Relaxed surfaces of Cu2BeSiTe4 (I-42m)

Miller indices refer to the conventional cell with roughly a = 5.9 Å, c = 11.9 Å. A slab's termination, or an adsorbate's site, needn't be the most stable one. Unless it was free, the lattice is the bulk crystal's, which may come from another functional.

A (102) slab (5 Be, 10 Cu, 5 Si and 20 Te atoms), relaxed in r2SCAN with the first 8 atoms held:
40
Lattice="5.8094 0 0 0 16.6331 0 0 0 22.6308" pbc="T T F"
Te 1.421 0.067 11.287
Cu 2.905 2.129 11.315
Te 1.484 4.236 11.298
Be 2.905 6.287 11.315
Te 1.484 8.339 11.332
Cu 2.905 10.446 11.315
Te 1.421 12.508 11.344
Si 2.905 14.604 11.315
Te 1.507 4.261 6.644
Te 1.488 12.445 6.819
Te 1.143 0.133 7.208
Te 1.291 8.456 7.156
Cu 2.503 6.307 7.681
Cu 2.346 14.617 7.714
Be 2.445 10.539 7.753
Si 2.124 2.323 8.044
Cu 0.37 3.998 8.961
Cu 0.239 12.502 9.04
Te 4.363 2.121 9.22
Te 4.375 10.505 9.23
Te 4.364 14.52 9.215
Te 4.401 6.116 9.272
Si 5.722 8.323 9.263
Be 5.704 16.54 9.295
Be 5.704 12.668 13.336
Te 4.375 2.07 13.401
Si 5.722 4.252 13.368
Te 4.401 6.459 13.358
Te 4.363 10.454 13.411
Te 4.364 14.688 13.416
Cu 0.239 0.073 13.591
Cu 0.37 8.577 13.669
Si 2.124 10.252 14.587
Be 2.445 2.036 14.878
Cu 2.346 14.591 14.916
Cu 2.503 6.268 14.95
Te 1.143 12.442 15.423
Te 1.291 4.118 15.475
Te 1.488 0.13 15.812
Te 1.507 8.314 15.986

A (001) slab (3 Be, 6 Cu, 3 Si and 12 Te atoms), relaxed in r2SCAN:
24
Lattice="5.8094 0 0 0 5.8094 0 0 0 32.1133" pbc="T T F"
Cu 0 2.905 8.19
Te 4.17 1.243 8.594
Te 1.64 4.566 8.594
Be 0 0 10.077
Si 2.905 2.905 10.113
Te 1.396 1.435 11.591
Te 4.414 4.374 11.591
Cu 2.905 0 13.051
Cu 0 2.905 13.111
Te 4.318 1.478 14.577
Te 1.492 4.332 14.577
Si 0 0 16.057
Be 2.905 2.905 16.057
Te 1.492 1.478 17.536
Te 4.318 4.332 17.536
Cu 0 2.905 19.002
Cu 2.905 0 19.062
Te 4.414 1.435 20.522
Te 1.396 4.374 20.522
Be 0 0 22.036
Si 2.905 2.905 22
Te 1.64 1.243 23.519
Te 4.17 4.566 23.519
Cu 0 2.905 23.923

A (211) slab (5 Be, 10 Cu, 5 Si and 20 Te atoms), relaxed in r2SCAN with the first 15 atoms held:
40
Lattice="7.2312 0 0 0.2304 10.9424 0 0 0 26.6741" pbc="T T F"
Te 2.538 2.345 11.243
Cu 3.846 8.629 11.572
Te 1.448 9.391 11.929
Si 2.564 4.725 12.207
Te 0.154 5.547 12.539
Cu 1.282 0.82 12.841
Te 6.115 1.616 13.115
Be 0.23 7.858 13.476
Te 5.102 8.611 13.781
Cu 6.18 3.954 14.11
Te 3.782 4.716 14.467
Si 4.898 0.049 14.745
Te 2.487 0.871 15.078
Cu 3.846 7.087 15.379
Te 1.448 7.883 15.653
Te 2.41 4.229 7.249
Te 1.236 10.874 7.819
Si 4.051 2.434 7.942
Cu 3.406 0.328 8.223
Te 7.341 7.111 8.526
Cu 1.507 2.301 8.855
Be 2.168 5.964 8.862
Te 6.113 3.098 9.406
Si 0.287 9.413 9.636
Te 5.077 10.219 10.013
Cu 6.251 5.511 10.229
Te 3.796 6.273 10.595
Be 4.96 1.58 10.97
Be 2.624 3.18 16.142
Te 0.232 3.934 16.388
Cu 1.568 10.199 16.712
Te 6.06 0.021 17.032
Si 0.333 6.359 17.287
Cu 5.704 2.525 17.448
Te 5.115 6.973 17.674
Be 4.714 9.304 17.903
Te 3.466 3.003 18.374
Cu 3.333 5.452 18.655
Te 2.653 9.737 18.97
Te 1.621 7.018 19.458

A (101) slab (6 Be, 12 Cu, 6 Si and 24 Te atoms), relaxed in r2SCAN:
48
Lattice="5.8094 0 0 0 13.2443 0 0 0 29.9222" pbc="T T F"
Te 1.085 4.576 7.511
Te 4.149 11.367 7.767
Te 4.423 7.346 8.831
Te 1.515 0.638 8.931
Cu 2.459 3.103 8.9
Cu 5.434 9.633 9.031
Be 5.753 12.057 9.393
Si 0.051 5.391 9.568
Si 2.884 11.975 9.85
Te 4.354 3.42 10.457
Te 1.492 9.946 10.598
Cu 0.111 1.454 10.916
Cu 3.109 7.906 10.907
Te 1.548 6.016 11.632
Te 4.555 12.62 11.716
Be 2.971 4.117 12.338
Be 0.074 10.629 12.509
Te 1.554 2.145 12.927
Te 4.418 8.719 12.979
Cu 0.095 6.729 13.588
Cu 2.964 0.17 13.662
Te 4.378 4.804 14.293
Te 1.551 11.405 14.318
Si 0.083 2.842 14.916
Si 2.987 9.379 15.006
Te 4.456 0.817 15.604
Te 1.474 7.418 15.629
Cu 3 5.493 16.334
Cu 0.059 12.052 16.261
Te 1.514 3.503 16.943
Te 4.459 10.077 16.995
Be 2.979 1.593 17.413
Be 0.066 8.104 17.584
Te 1.651 12.846 18.206
Te 4.453 6.206 18.29
Cu 0.205 4.316 19.015
Cu 3.016 10.768 19.006
Te 4.397 2.276 19.324
Te 1.449 8.802 19.466
Si 5.788 0.247 20.072
Si 2.956 6.831 20.354
Be 2.849 0.165 20.53
Cu 2.53 2.589 20.891
Cu 5.363 9.118 21.022
Te 4.42 11.584 20.991
Te 1.518 4.876 21.091
Te 1.245 0.854 22.156
Te 3.99 7.646 22.411

A (112) slab (4 Be, 8 Cu, 4 Si and 16 Te atoms), relaxed in r2SCAN with the first 16 atoms held:
32
Lattice="7.2312 0 0 0 8.2158 0 0 0 25.2887" pbc="T T F"
Te 2.41 4.108 10.511
Te 2.359 0 10.585
Te 6.013 2.009 10.557
Te 6.013 6.207 10.557
Be 0 0 11.397
Cu 3.616 2.054 11.397
Si 0 4.108 11.397
Cu 3.616 6.162 11.397
Te 0.076 0 13.891
Te 3.68 2.099 13.937
Te 3.68 6.117 13.937
Te 0.026 4.108 13.965
Si 4.898 0 14.778
Cu 1.282 2.054 14.778
Be 4.898 4.108 14.778
Cu 1.282 6.162 14.778
Te 4.709 0 7.099
Te 1.174 2.076 7.053
Te 1.174 6.14 7.053
Te 4.624 4.108 7.183
Si 2.331 0 7.999
Cu 5.961 2.083 7.962
Be 2.335 4.108 8
Cu 5.961 6.133 7.962
Te 4.904 4.108 17.212
Te 4.919 0 17.366
Te 1.433 2.069 17.4
Te 1.433 6.147 17.4
Be 2.54 0 17.557
Cu 6.223 2.082 17.622
Cu 6.223 6.133 17.622
Si 2.693 4.108 18.618
